Relaxed structures from a DFT study of W on Hf's site near the interface of amorphous HfO2 on amorphous InGa3Zn2O8

They can include metastable forms and reference structures, such as a clean host or a free molecule. Learned potentials proposed many of the starting structures, and made any amorphous part.

A periodic cell (Ga30Hf39In10O160WZn20, net moment 2 μB), relaxed in r2SCAN:
260
Lattice="11 0 0 0 11 0 0 0 25.96" pbc="T T T"
Ga 0.832 4.842 0.175
O 0.652 1.344 0.37
Ga 1.751 9.369 0.52
O 4.414 5.938 0.637
O 4.286 0.003 0.657
O 0.419 8.109 0.848
O 3.397 8.476 0.813
O 10.243 5.831 0.928
Zn 4.818 1.914 1.018
In 9.751 2.403 1.091
O 7.629 9.887 1.223
O 1.815 5.503 1.644
Zn 7.285 0.788 1.699
O 7.09 5.775 1.779
Zn 7.025 7.932 1.82
In 9.761 9.762 1.792
O 1.052 10.38 1.929
Ga 1.429 1.283 2.129
Ga 4.479 9.783 2.082
O 3.178 2.032 2.169
O 6.32 2.494 2.188
Ga 0.511 6.77 2.249
O 8.952 7.752 2.311
O 0.592 3.017 2.374
O 9.305 0.811 2.46
Ga 8.883 5.613 2.512
In 3.467 6.755 2.456
O 8.937 3.717 2.55
Zn 2.603 3.831 2.692
Zn 5.96 4.373 2.685
O 5.205 8.077 2.825
O 5.764 -0.001 2.979
O 1.733 7.855 3.1
O 4.207 4.89 3.356
O 10.59 5.811 3.538
O 3.336 10.156 3.475
Zn 4.072 0.997 3.698
Zn 7.792 2.679 3.723
Ga 1.504 9.647 3.719
Ga 0.12 4.059 3.867
O 10.319 9.596 3.931
O 1.185 0.752 4.061
O 8.194 6.038 4.28
In 10.112 0.726 4.515
O 1.861 4.26 4.55
In 9.065 7.931 4.492
Ga 6.742 10.632 4.469
Ga 5.427 7.886 4.705
O 7.098 8.864 4.658
O 6.506 3.676 4.803
O 8.025 0.979 4.934
O 3.453 6.886 4.868
O 10.173 2.957 5.011
O 3.705 1.985 5.24
Ga 3.421 5.037 5.168
Ga 7.211 5.193 5.528
O 1.605 9.287 5.576
O 5.893 6.439 5.699
O 5.884 0.218 5.983
In 1.93 1.248 6.015
Zn 5.1 2.926 6.105
Ga 2.751 8.009 6.134
O 4.568 8.679 6.337
O 9.732 7.891 6.459
O 10.83 0.308 6.553
Zn 0.026 9.293 6.708
Ga 7.464 1.064 6.798
Ga 10.436 3.383 6.79
O 4.091 4.522 6.824
Ga 4.744 10.361 7.122
O 7.923 5.156 7.237
O 1.069 2.673 7.286
O 10.518 5.135 7.291
O 3.034 0.004 7.391
Zn 5.655 7.209 7.41
O 6.335 2.355 7.504
O 9.101 2.287 7.576
Ga 9.113 6.594 7.615
O 2.024 7.426 7.719
O 8.336 10.717 7.782
Ga 9.948 0.602 8.223
O 7.404 7.617 8.238
Zn 0.917 5.866 8.282
O 5.796 10.414 8.613
In 7.708 3.596 8.671
O 0.384 9.822 8.672
Ga 4.208 4.65 8.771
O 4.545 6.634 8.884
Ga 7.45 9.395 8.864
Ga 2.199 10.331 8.902
Zn 1.751 2.653 9.013
Zn 5.446 1.547 9.145
O 3.767 2.852 9.135
O 10.2 6.89 9.213
Ga 2.849 7.379 9.455
O 6.016 4.598 9.602
O 2.361 5.455 9.603
O 3.469 9.169 9.571
O 1.939 0.773 9.971
Ga 10.716 8.68 10.024
O 9.899 1 10.058
O 7.165 2.027 10.053
O 8.943 9.318 10.146
In 6.322 6.627 10.197
O 8.861 4.152 10.453
O 6.42 8.82 10.488
O 1.34 7.837 10.613
Ga 9.553 5.868 10.682
Ga 4.867 9.89 10.678
O 4.839 0.712 10.772
O 1.125 3.135 10.761
Ga 8.282 0.915 11.008
Zn 0.482 0.449 11.153
In 3.305 1.992 11.203
O 8.144 6.849 11.205
Ga 1.837 4.798 11.412
Zn 7.177 3.463 11.518
O 3.539 4.023 11.689
O 10.972 5.322 11.701
Ga 7.946 8.792 11.701
O 5.07 6.685 11.876
O 0.09 9.608 11.875
In 10.241 3.141 12.011
O 7.675 10.67 12.219
O 4.514 9.38 12.397
O 8.307 2.1 12.494
Ga 4.725 5.062 12.534
Ga 1.135 8.045 12.505
O 10.958 1.3 12.833
O 2.109 6.33 12.838
O 2.796 0.943 12.932
O 6.237 4.13 12.981
Zn 5.681 8.059 13.196
O 1.293 3.731 13.335
O 10.588 7.409 13.424
O 7.584 8.241 13.401
Zn 10.36 10.41 13.471
Zn 3.446 10.228 13.635
O 9.711 4.186 13.829
Hf 0.247 5.518 13.878
Hf 7.399 0.809 14.078
Hf 1.543 1.951 14.098
O 2.102 8.624 14.079
O 4.299 5.238 14.389
Zn 8.917 7.448 14.542
O 5.711 2.029 14.711
Hf 3.173 6.918 14.716
O 8.91 10.682 14.731
Hf 5.754 4.022 15.044
O 4.913 7.94 14.981
O 0.525 10.808 15.064
O 8.445 2.14 15.338
O 6.112 10.617 15.274
O 1.658 5.664 15.38
O 3.009 2.429 15.511
O 3.297 10.572 15.538
O 7.343 5.061 15.61
O 10.073 5.95 15.631
O 0.367 2.226 15.752
Hf 9.146 4.078 15.825
Hf 9.928 0.858 16.098
Hf 4.593 0.987 16.113
Hf 1.563 9.465 16.149
O 7.946 7.874 16.172
Hf 6.161 8.863 16.421
O 2.691 7.668 16.614
O 10.988 8.117 16.716
O 5.413 3.966 17.043
O 10.959 4.131 17.087
Hf 0.684 6.217 17.089
Hf 1.817 2.997 17.154
O 10.103 10.392 17.496
O 5.942 1.218 17.612
O 5.475 7.191 17.567
Hf 9.128 8.498 17.746
O 8.442 4.288 17.75
Hf 6.847 5.632 17.811
O 3.492 1.887 17.902
O 9.517 1.855 17.875
O 4.933 9.722 17.921
O 7.485 9.703 17.898
O 2.147 10.087 17.903
O 2.186 4.831 18.027
Hf 3.682 8.087 18.435
O 1.04 1.772 18.558
O 8.233 6.856 18.708
Hf 5.27 2.849 18.801
Hf 10.049 3.668 18.919
O 10.749 5.781 18.929
O 1.653 7.521 19.001
Hf 10.075 0.437 19.236
Hf 6.403 10.943 19.206
Hf 2.678 0.498 19.313
O 6.102 4.764 19.452
O 10.127 8.449 19.556
O 3.837 6.457 19.681
O 6.912 2.106 19.793
Hf 1.782 5.629 19.928
O 4.628 0.935 19.998
O 3.259 9.422 20.101
O 8.361 10.82 20.105
O 0.772 10.803 20.184
O 0.743 3.902 20.324
O 8.88 4.551 20.335
O 9.861 2.092 20.449
O 4.195 3.449 20.45
Hf 9.453 6.532 20.468
Hf 0.964 8.789 20.513
O 6.135 9.754 20.918
O 2.371 1.597 21.13
Hf 4.739 5.339 21.188
Hf 7.57 3.289 21.272
O 0.399 6.803 21.287
O 8.042 7.703 21.346
Hf 0.563 2.278 21.509
O 2.656 5.612 21.765
Hf 8.103 9.652 21.786
Hf 4.373 9.048 21.869
O 10.269 9.482 21.932
Hf 4.205 2.002 22.004
O 6.629 4.931 22.024
O 5.29 7.194 22.015
O 2.264 8.465 22.16
O 6.212 2.158 22.508
O 4.238 10.954 22.542
O 9.118 5.793 22.585
O 8.684 2.805 22.905
O 4.231 3.987 22.918
Hf 7.205 6.72 22.994
O 0.484 3.475 23.102
Hf 1.607 6.792 23.073
O 0.424 0.951 23.219
O 7.13 8.779 23.463
O 8.67 10.786 23.471
Hf 10.682 10.158 23.739
Hf 9.675 4.328 23.824
O 3.174 1.712 24.021
O 0.305 8.202 23.973
O 4.25 8.901 24.041
Hf 7.091 2.233 24.401
O 3.119 6.481 24.418
O 0.283 5.795 24.507
O 5.729 6.018 24.489
Hf 3.905 10.846 24.574
O 6.059 0.336 24.683
Hf 1.279 2.178 24.652
Hf 4.141 4.498 24.786
O 8.311 6.769 24.864
O 1.871 10.305 24.914
O 8.008 3.993 24.997
Hf 7.511 10.002 25.075
O 5.421 3.048 25.418
O 2.317 3.86 25.431
Hf 10.134 7.351 25.384
W 4.584 7.451 25.405
O 10.654 3.482 25.507
O 9.603 9.458 25.478
O 8.213 1.287 25.847
Zn 7.139 5.452 25.871
O 6.106 8.325 25.918

A periodic cell (Ga30Hf39In10O160WZn20, charge +1, net moment 1 μB), relaxed in r2SCAN:
260
Lattice="11 0 0 0 11 0 0 0 25.96" pbc="T T T"
Ga 0.836 4.847 0.171
O 0.646 1.345 0.383
Ga 1.744 9.373 0.525
O 4.289 0.004 0.67
O 4.417 5.94 0.657
O 3.39 8.481 0.833
O 10.239 5.835 0.938
O 0.406 8.12 0.863
Zn 4.809 1.916 1.009
In 9.752 2.407 1.095
O 7.63 9.885 1.234
Zn 7.275 0.789 1.688
O 1.81 5.504 1.652
O 7.094 5.777 1.777
Zn 7.024 7.931 1.812
In 9.757 9.763 1.793
O 1.048 10.381 1.942
Ga 1.427 1.285 2.132
Ga 4.475 9.78 2.086
O 3.176 2.033 2.179
O 6.3 2.495 2.207
Ga 0.502 6.769 2.253
O 8.948 7.753 2.327
O 0.591 3.014 2.389
O 9.302 0.812 2.47
Ga 8.883 5.608 2.515
In 3.459 6.76 2.455
O 8.929 3.711 2.56
Zn 5.946 4.384 2.643
Zn 2.599 3.836 2.688
O 5.204 8.078 2.837
O 5.768 -0.001 2.985
O 1.723 7.851 3.114
O 4.211 4.891 3.359
O 10.587 5.806 3.547
O 3.339 10.156 3.485
Zn 4.075 1.001 3.696
Zn 7.766 2.683 3.717
Ga 1.507 9.647 3.72
Ga 0.125 4.06 3.875
O 10.301 9.601 3.943
O 1.181 0.749 4.072
O 8.189 6.033 4.285
In 10.107 0.732 4.51
In 9.058 7.927 4.492
Ga 6.74 10.63 4.473
O 1.867 4.263 4.556
Ga 5.426 7.883 4.707
O 7.096 8.865 4.674
O 6.508 3.66 4.835
O 8.024 0.974 4.938
O 3.459 6.889 4.867
O 10.184 2.951 5.018
O 3.701 1.972 5.25
Ga 3.427 5.04 5.164
Ga 7.208 5.188 5.532
O 1.604 9.289 5.577
O 5.893 6.437 5.702
O 5.879 0.222 5.981
In 1.926 1.238 6.016
Zn 5.092 2.919 6.114
Ga 2.75 8.01 6.129
O 4.566 8.68 6.334
O 10.822 0.3 6.547
O 9.735 7.879 6.454
Zn 0.023 9.284 6.702
Ga 7.459 1.062 6.8
Ga 10.435 3.375 6.795
O 4.089 4.523 6.819
Ga 4.742 10.361 7.119
O 7.931 5.15 7.237
O 1.059 2.646 7.294
O 10.522 5.122 7.301
Zn 5.654 7.207 7.412
O 3.031 10.997 7.386
O 6.334 2.349 7.508
O 9.093 2.279 7.57
Ga 9.111 6.591 7.617
O 2.022 7.422 7.71
O 8.335 10.709 7.769
Ga 9.945 0.591 8.214
O 7.406 7.616 8.225
Zn 0.911 5.868 8.293
O 5.8 10.412 8.601
In 7.705 3.592 8.674
O 0.382 9.82 8.663
Ga 4.204 4.655 8.769
O 4.541 6.64 8.879
Ga 7.448 9.391 8.858
Ga 2.197 10.33 8.902
Zn 1.756 2.659 9.013
Zn 5.446 1.555 9.15
O 3.767 2.858 9.125
O 10.197 6.889 9.208
Ga 2.845 7.379 9.449
O 6.013 4.609 9.572
O 2.362 5.455 9.596
O 3.468 9.168 9.56
O 1.934 0.774 9.96
O 9.902 0.991 10.04
Ga 10.714 8.686 10.024
O 7.164 2.031 10.058
O 8.939 9.317 10.133
In 6.316 6.625 10.199
O 8.858 4.155 10.44
O 6.417 8.819 10.475
O 1.337 7.836 10.601
Ga 9.551 5.867 10.684
Ga 4.864 9.887 10.677
O 4.821 0.709 10.753
O 1.134 3.137 10.758
Ga 8.293 0.92 11.005
Zn 0.484 0.449 11.149
In 3.298 1.994 11.206
O 8.142 6.852 11.19
Ga 1.842 4.799 11.422
Zn 7.201 3.464 11.536
O 3.548 4.024 11.677
O 10.969 5.317 11.695
Ga 7.943 8.797 11.695
O 5.067 6.683 11.873
O 0.085 9.603 11.86
In 10.257 3.144 12.027
O 7.672 10.674 12.206
O 4.518 9.378 12.393
O 8.331 2.101 12.487
Ga 4.727 5.06 12.539
Ga 1.135 8.039 12.501
O 10.965 1.293 12.821
O 2.108 6.323 12.827
O 2.796 0.938 12.926
O 6.242 4.132 12.979
Zn 5.684 8.057 13.197
O 1.288 3.723 13.328
O 10.585 7.405 13.412
O 7.588 8.24 13.391
Zn 10.37 10.409 13.469
Zn 3.45 10.223 13.636
O 9.708 4.191 13.83
Hf 0.246 5.519 13.882
Hf 7.401 0.805 14.083
Hf 1.546 1.94 14.105
O 2.102 8.62 14.068
O 4.302 5.238 14.388
Zn 8.916 7.445 14.543
O 5.712 2.031 14.713
Hf 3.176 6.922 14.719
O 8.918 10.683 14.724
O 4.916 7.941 14.978
Hf 5.759 4.024 15.051
O 0.539 10.822 15.056
O 8.443 2.138 15.337
O 6.12 10.618 15.271
O 1.66 5.667 15.379
O 3.006 2.424 15.511
O 3.302 10.568 15.536
O 7.349 5.061 15.613
O 10.077 5.949 15.631
O 0.358 2.24 15.747
Hf 9.151 4.075 15.833
Hf 9.93 0.861 16.098
Hf 4.595 0.986 16.116
O 7.949 7.875 16.171
Hf 1.563 9.469 16.155
Hf 6.165 8.864 16.424
O 2.695 7.675 16.611
O 10.991 8.118 16.714
O 5.414 3.971 17.045
O 10.962 4.136 17.093
Hf 0.688 6.218 17.093
Hf 1.818 3.002 17.156
O 10.114 10.394 17.492
O 5.944 1.222 17.613
O 5.478 7.195 17.567
Hf 9.132 8.502 17.746
O 8.445 4.291 17.756
Hf 6.852 5.636 17.815
O 3.494 1.89 17.902
O 9.52 1.858 17.874
O 4.936 9.727 17.92
O 7.49 9.707 17.895
O 2.148 10.092 17.905
O 2.19 4.835 18.03
Hf 3.686 8.089 18.437
O 1.043 1.778 18.56
O 8.237 6.861 18.711
Hf 5.271 2.852 18.803
Hf 10.052 3.671 18.926
O 10.754 5.784 18.935
O 1.657 7.523 19.002
Hf 10.075 0.439 19.236
Hf 6.405 10.946 19.204
Hf 2.68 0.503 19.314
O 6.107 4.766 19.457
O 10.131 8.454 19.557
O 3.841 6.459 19.683
O 6.913 2.11 19.798
Hf 1.785 5.632 19.932
O 4.63 0.939 20.002
O 3.261 9.424 20.103
O 8.361 10.822 20.105
O 0.773 10.808 20.186
O 0.748 3.905 20.332
O 8.886 4.556 20.346
O 9.866 2.094 20.45
O 4.197 3.452 20.455
Hf 9.456 6.538 20.47
Hf 0.967 8.794 20.512
O 6.134 9.755 20.915
O 2.375 1.595 21.136
Hf 4.742 5.342 21.188
Hf 7.569 3.294 21.274
O 0.4 6.81 21.293
O 8.044 7.708 21.353
Hf 0.568 2.278 21.51
O 2.66 5.621 21.772
Hf 8.098 9.658 21.785
Hf 4.376 9.05 21.871
O 10.264 9.489 21.936
Hf 4.21 2.003 22.004
O 6.63 4.936 22.032
O 5.29 7.197 22.021
O 2.265 8.474 22.166
O 6.215 2.161 22.519
O 9.118 5.801 22.606
O 4.247 10.955 22.552
O 8.688 2.802 22.907
O 4.231 3.987 22.923
Hf 7.203 6.726 22.997
O 0.496 3.472 23.11
Hf 1.608 6.802 23.072
O 0.426 0.951 23.226
O 7.112 8.788 23.461
O 8.663 10.788 23.482
Hf 10.675 10.164 23.74
Hf 9.685 4.322 23.818
O 3.179 1.713 24.034
O 0.306 8.212 23.982
O 4.246 8.898 24.051
Hf 7.097 2.238 24.405
O 3.113 6.482 24.437
O 0.285 5.801 24.515
O 5.724 6.024 24.5
Hf 3.912 10.847 24.578
O 6.066 0.341 24.704
Hf 1.283 2.174 24.659
Hf 4.14 4.497 24.786
O 8.297 6.809 24.881
O 1.877 10.317 24.929
O 8.013 4.004 24.994
Hf 7.508 9.991 25.074
O 5.426 3.055 25.432
O 2.32 3.858 25.446
W 4.577 7.449 25.412
Hf 10.133 7.355 25.386
O 10.656 3.486 25.514
O 9.602 9.468 25.492
O 8.213 1.307 25.872
Zn 7.147 5.464 25.863
O 6.094 8.33 25.936

A periodic cell (Ga30Hf39In10O160WZn20, charge +2), relaxed in r2SCAN:
260
Lattice="11 0 0 0 11 0 0 0 25.96" pbc="T T T"
O 6.07 8.303 -0.001
Ga 0.823 4.851 0.179
O 0.641 1.339 0.372
Ga 1.757 9.358 0.535
O 4.298 0 0.679
O 4.372 6.064 0.709
O 0.428 8.098 0.834
O 3.421 8.457 0.824
O 10.224 5.836 0.926
Zn 4.819 1.927 1.028
In 9.749 2.408 1.096
O 7.615 9.886 1.226
Zn 7.276 0.794 1.693
O 1.81 5.508 1.653
O 7.074 5.78 1.791
Zn 7.025 7.933 1.831
In 9.752 9.772 1.791
O 1.045 10.377 1.931
Ga 1.425 1.283 2.126
Ga 4.496 9.791 2.106
O 3.172 2.035 2.169
O 6.315 2.496 2.205
Ga 0.494 6.77 2.243
O 8.956 7.761 2.32
O 0.581 3.012 2.375
O 9.296 0.815 2.47
Ga 8.875 5.615 2.523
O 8.929 3.721 2.556
In 3.437 6.775 2.557
Zn 2.592 3.835 2.688
Zn 5.957 4.37 2.717
O 5.2 8.088 2.863
O 5.769 0.007 2.995
O 1.7 7.872 3.104
O 4.197 4.885 3.367
O 10.582 5.81 3.54
O 3.329 10.163 3.474
Zn 4.063 1.005 3.702
Zn 7.797 2.683 3.735
Ga 1.492 9.663 3.728
Ga 0.112 4.057 3.867
O 10.311 9.609 3.933
O 1.181 0.753 4.065
O 8.182 6.052 4.284
In 10.11 0.734 4.52
In 9.085 7.93 4.494
Ga 6.75 10.649 4.48
O 1.85 4.242 4.551
Ga 5.474 7.915 4.725
O 7.128 8.886 4.667
O 6.505 3.683 4.808
O 8.029 0.988 4.944
O 3.416 6.861 4.877
O 10.166 2.956 5.013
O 3.698 1.988 5.246
Ga 3.403 5.016 5.183
Ga 7.207 5.201 5.535
O 1.605 9.293 5.578
O 5.883 6.445 5.698
O 5.881 0.228 5.984
In 1.928 1.242 6.02
Zn 5.097 2.92 6.116
Ga 2.746 8.009 6.132
O 4.568 8.682 6.318
O 10.831 0.304 6.548
O 9.745 7.881 6.456
Zn 0.034 9.284 6.718
Ga 7.465 1.063 6.813
Ga 10.433 3.379 6.794
O 4.094 4.518 6.825
Ga 4.744 10.36 7.12
O 7.929 5.153 7.234
O 1.061 2.657 7.288
O 10.519 5.126 7.298
Zn 5.651 7.197 7.419
O 3.034 10.997 7.384
O 6.339 2.358 7.504
O 9.096 2.28 7.572
Ga 9.112 6.596 7.619
O 2.019 7.43 7.714
O 8.343 10.708 7.768
Ga 9.951 0.592 8.219
O 7.407 7.617 8.22
Zn 0.908 5.872 8.295
O 5.807 10.415 8.596
In 7.708 3.597 8.677
O 0.382 9.827 8.667
Ga 4.202 4.652 8.78
O 4.54 6.637 8.883
Ga 7.451 9.39 8.857
Ga 2.201 10.332 8.903
Zn 1.754 2.659 9.012
Zn 5.447 1.556 9.15
O 3.767 2.853 9.124
O 10.197 6.892 9.209
Ga 2.845 7.381 9.452
O 6.014 4.608 9.579
O 2.361 5.455 9.595
O 3.474 9.168 9.553
O 1.935 0.776 9.96
O 9.904 0.996 10.044
Ga 10.714 8.688 10.027
O 7.166 2.031 10.054
O 8.939 9.319 10.134
In 6.317 6.625 10.204
O 8.858 4.159 10.441
O 6.416 8.819 10.474
O 1.339 7.84 10.602
Ga 9.552 5.871 10.686
Ga 4.864 9.885 10.678
O 4.826 0.706 10.754
O 1.129 3.137 10.755
Ga 8.292 0.92 11.003
Zn 0.487 0.451 11.15
In 3.302 1.992 11.202
O 8.142 6.855 11.195
Ga 1.841 4.796 11.418
Zn 7.197 3.465 11.532
O 3.549 4.023 11.671
O 10.97 5.317 11.695
Ga 7.941 8.799 11.695
O 5.064 6.679 11.874
O 0.086 9.604 11.862
In 10.254 3.143 12.018
O 7.675 10.675 12.206
O 4.507 9.37 12.389
O 8.328 2.102 12.486
Ga 4.727 5.055 12.536
Ga 1.135 8.041 12.501
O 10.964 1.295 12.824
O 2.108 6.325 12.828
O 2.798 0.94 12.926
O 6.246 4.133 12.982
Zn 5.679 8.055 13.191
O 1.293 3.726 13.323
O 10.585 7.404 13.413
O 7.581 8.246 13.393
Zn 10.366 10.41 13.466
Zn 3.445 10.224 13.63
O 9.711 4.187 13.83
Hf 0.248 5.516 13.877
Hf 7.405 0.809 14.077
Hf 1.546 1.944 14.097
O 2.098 8.619 14.075
O 4.302 5.232 14.387
Zn 8.917 7.447 14.53
O 5.716 2.032 14.714
Hf 3.176 6.915 14.71
O 8.916 10.681 14.726
Hf 5.763 4.024 15.046
O 4.915 7.938 14.976
O 0.535 10.816 15.057
O 8.448 2.139 15.338
O 6.117 10.618 15.267
O 1.664 5.657 15.376
O 3.01 2.421 15.511
O 3.3 10.566 15.533
O 7.352 5.061 15.618
O 10.083 5.944 15.633
O 0.364 2.235 15.748
Hf 9.153 4.074 15.828
Hf 9.932 0.857 16.095
Hf 4.596 0.981 16.105
Hf 1.565 9.465 16.143
O 7.955 7.865 16.167
Hf 6.173 8.86 16.403
O 2.692 7.663 16.607
O 10.995 8.114 16.714
Hf 1.821 2.998 17.149
O 5.425 3.985 17.054
O 10.965 4.128 17.098
Hf 0.689 6.212 17.08
O 10.122 10.389 17.492
O 5.946 1.224 17.61
O 5.484 7.194 17.562
Hf 9.138 8.499 17.733
O 8.449 4.29 17.761
Hf 6.854 5.632 17.808
O 3.501 1.89 17.904
O 9.523 1.851 17.878
O 4.946 9.726 17.91
O 7.499 9.71 17.88
O 2.167 10.069 17.906
O 2.196 4.831 18.028
Hf 3.694 8.087 18.411
O 1.052 1.765 18.557
O 8.241 6.862 18.714
Hf 5.278 2.853 18.792
Hf 10.049 3.664 18.923
O 10.761 5.78 18.938
O 1.666 7.52 19.007
Hf 10.075 0.43 19.234
Hf 6.407 10.936 19.18
Hf 2.676 0.5 19.294
O 6.123 4.764 19.474
O 10.136 8.451 19.555
O 3.855 6.461 19.677
O 6.912 2.11 19.799
Hf 1.789 5.623 19.917
O 4.629 0.928 20.012
O 3.283 9.411 20.096
O 8.354 10.817 20.101
O 0.78 10.796 20.179
O 0.756 3.896 20.328
O 8.892 4.553 20.357
O 9.873 2.084 20.45
O 4.206 3.445 20.452
Hf 9.457 6.539 20.454
Hf 0.968 8.787 20.498
O 6.126 9.74 20.895
O 2.379 1.572 21.143
Hf 4.743 5.345 21.168
Hf 7.554 3.307 21.265
O 0.399 6.81 21.294
O 8.044 7.712 21.361
Hf 0.574 2.272 21.5
O 2.664 5.619 21.763
Hf 4.372 9.042 21.819
Hf 8.088 9.67 21.782
O 10.245 9.499 21.93
Hf 4.222 1.969 21.969
O 5.277 7.196 22.042
O 6.615 4.945 22.063
O 2.276 8.471 22.17
O 6.211 2.153 22.519
O 9.123 5.812 22.609
O 4.248 10.904 22.581
O 8.676 2.806 22.901
O 4.21 3.955 22.909
Hf 7.221 6.739 22.983
Hf 1.59 6.797 23.048
O 0.492 3.468 23.102
O 0.437 0.944 23.23
O 7.079 8.798 23.464
O 8.653 10.79 23.483
Hf 10.662 10.165 23.731
Hf 9.689 4.317 23.802
O 0.296 8.213 23.964
O 3.19 1.713 24.059
O 4.225 8.827 24.161
Hf 7.097 2.246 24.401
O 3.131 6.461 24.415
O 0.29 5.803 24.512
O 5.678 6.073 24.553
Hf 3.902 10.877 24.599
O 6.056 0.347 24.709
Hf 1.27 2.177 24.657
Hf 4.111 4.46 24.744
O 8.277 6.828 24.878
O 1.91 10.294 24.939
O 8.004 4.021 24.975
Hf 7.503 9.999 25.074
O 5.425 3.084 25.438
O 2.311 3.864 25.438
W 4.554 7.435 25.403
Hf 10.13 7.359 25.375
O 10.651 3.486 25.507
O 9.6 9.469 25.492
O 8.211 1.313 25.863
Zn 7.2 5.469 25.891
